Relaxed point defects in AlMn2Fe5 (P4/mmm)

Each is one defect in a periodic cell, named by the atoms that it adds and removes. Nearby atoms may have rearranged, and its site needn't be the most stable one. Unless it was free, the lattice is the bulk crystal's, which may come from another functional.

One Mn vacancy (Al8Fe40Mn15, net moment 84.3 μB), relaxed in r2SCAN:
63
Lattice="0 7.3475 -7.2198 7.3475 0 -7.2198 0 -7.3475 -7.2198" pbc="T T T"
Fe 5.522 0.003 -19.832
Fe 5.5 0.003 -16.267
Fe 7.34 1.837 -16.249
Mn 5.532 -5.511 -14.44
Al 3.681 -3.667 -14.44
Mn 1.837 -1.815 -14.44
Mn 5.511 -1.837 -14.44
Al 3.65 0.024 -14.44
Al 7.34 -0.007 -14.44
Mn 5.489 1.837 -14.44
Al 7.34 3.681 -14.44
Fe 3.681 -5.511 -12.63
Fe 1.837 -3.667 -12.63
Fe 5.522 -3.677 -12.612
Fe 0.003 -1.826 -12.612
Fe 3.67 -1.826 -12.612
Fe 1.837 0.042 -12.628
Fe 5.5 0.003 -12.612
Fe 0.042 1.837 -12.628
Fe 3.632 1.837 -12.628
Fe 7.34 1.837 -12.63
Fe 1.837 3.632 -12.628
Fe 5.5 3.67 -12.612
Fe 3.67 5.5 -12.612
Fe 5.511 -5.511 -10.83
Mn 3.664 -3.683 -10.839
Fe 1.837 -1.837 -10.83
Fe 5.511 -1.837 -10.83
Mn 0.009 0.009 -10.821
Mn 3.664 0.009 -10.821
Fe 1.837 1.837 -10.815
Fe 5.511 1.837 -10.83
Mn 0.009 3.664 -10.821
Mn 3.664 3.664 -10.821
Fe 5.511 5.511 -10.83
Fe 1.837 -7.305 -9.032
Fe 0.042 -5.511 -9.032
Fe 3.632 -5.511 -9.032
Fe 1.837 -3.716 -9.032
Fe 5.5 -3.677 -9.048
Fe 0.003 -1.848 -9.048
Fe 3.67 -1.848 -9.048
Fe 1.837 -0.007 -9.029
Fe 5.522 0.003 -9.048
Fe 3.681 1.837 -9.029
Fe 1.837 3.681 -9.029
Fe 5.522 3.67 -9.048
Fe 3.67 5.522 -9.048
Al 0.024 -7.323 -7.22
Al 0.024 -3.698 -7.22
Al 3.65 -3.698 -7.22
Mn 1.837 -1.859 -7.22
Mn 5.511 -1.837 -7.22
Al 3.681 -0.007 -7.22
Mn 1.837 1.837 -7.22
Fe 0.003 -1.848 -5.392
Fe 1.837 -0.007 -5.411
Fe 1.837 -1.837 -3.61
Mn 0.009 0.009 -3.619
Mn 3.664 0.009 -3.619
Fe 1.837 1.837 -3.624
Mn 0.009 3.664 -3.619
Fe 0.003 -1.826 -1.828

One Al vacancy (Al7Fe40Mn16, net moment 89.3 μB), relaxed in r2SCAN:
63
Lattice="0 7.3475 -7.2198 7.3475 0 -7.2198 0 -7.3475 -7.2198" pbc="T T T"
Fe 5.535 0 -19.823
Fe 5.51 -1.838 -18.034
Fe 5.51 1.838 -18.034
Fe 5.501 0 -16.254
Mn 5.505 -1.843 -14.44
Al 3.655 0 -14.44
Mn 5.505 1.843 -14.44
Fe 3.684 -5.51 -12.617
Fe 1.837 -3.663 -12.617
Fe 5.51 -3.684 -12.617
Fe 0 -1.813 -12.603
Fe 3.663 -1.837 -12.617
Fe 1.813 0 -12.603
Fe 5.501 0 -12.625
Fe 0 1.813 -12.603
Fe 3.663 1.837 -12.617
Fe 1.837 3.663 -12.617
Fe 5.51 3.684 -12.617
Fe 3.684 5.51 -12.617
Mn 3.674 -3.674 -10.83
Fe 1.838 -1.838 -10.814
Fe 5.51 -1.838 -10.845
Mn 0 0 -10.806
Mn 3.674 0 -10.83
Fe 1.838 1.838 -10.814
Fe 5.51 1.838 -10.845
Mn 3.674 3.674 -10.83
Fe 5.535 0 -9.056
Fe 3.663 -5.51 -9.043
Fe 1.837 -3.684 -9.043
Fe 5.51 -3.663 -9.043
Fe 0 -1.846 -9.034
Fe 3.684 -1.837 -9.043
Fe 1.846 0 -9.034
Fe 0 1.846 -9.034
Fe 3.684 1.837 -9.043
Fe 1.837 3.684 -9.043
Fe 5.51 3.663 -9.043
Fe 3.663 5.51 -9.043
Mn 1.791 -5.556 -7.22
Al 0 -3.692 -7.22
Al 3.674 -3.674 -7.22
Mn 1.843 -1.843 -7.22
Mn 5.556 -1.791 -7.22
Al 0 0 -7.22
Al 3.692 0 -7.22
Mn 1.843 1.843 -7.22
Mn 5.556 1.791 -7.22
Al 0 3.692 -7.22
Al 3.674 3.674 -7.22
Mn 1.791 5.556 -7.22
Fe 0 -1.846 -5.405
Fe 1.846 0 -5.405
Fe 0 1.846 -5.405
Mn 0 -3.674 -3.61
Fe 1.838 -1.838 -3.625
Mn 0 0 -3.633
Mn 3.674 0 -3.61
Fe 1.838 1.838 -3.625
Mn 0 3.674 -3.61
Fe 0 -1.813 -1.836
Fe 1.813 0 -1.836
Fe 0 1.813 -1.836
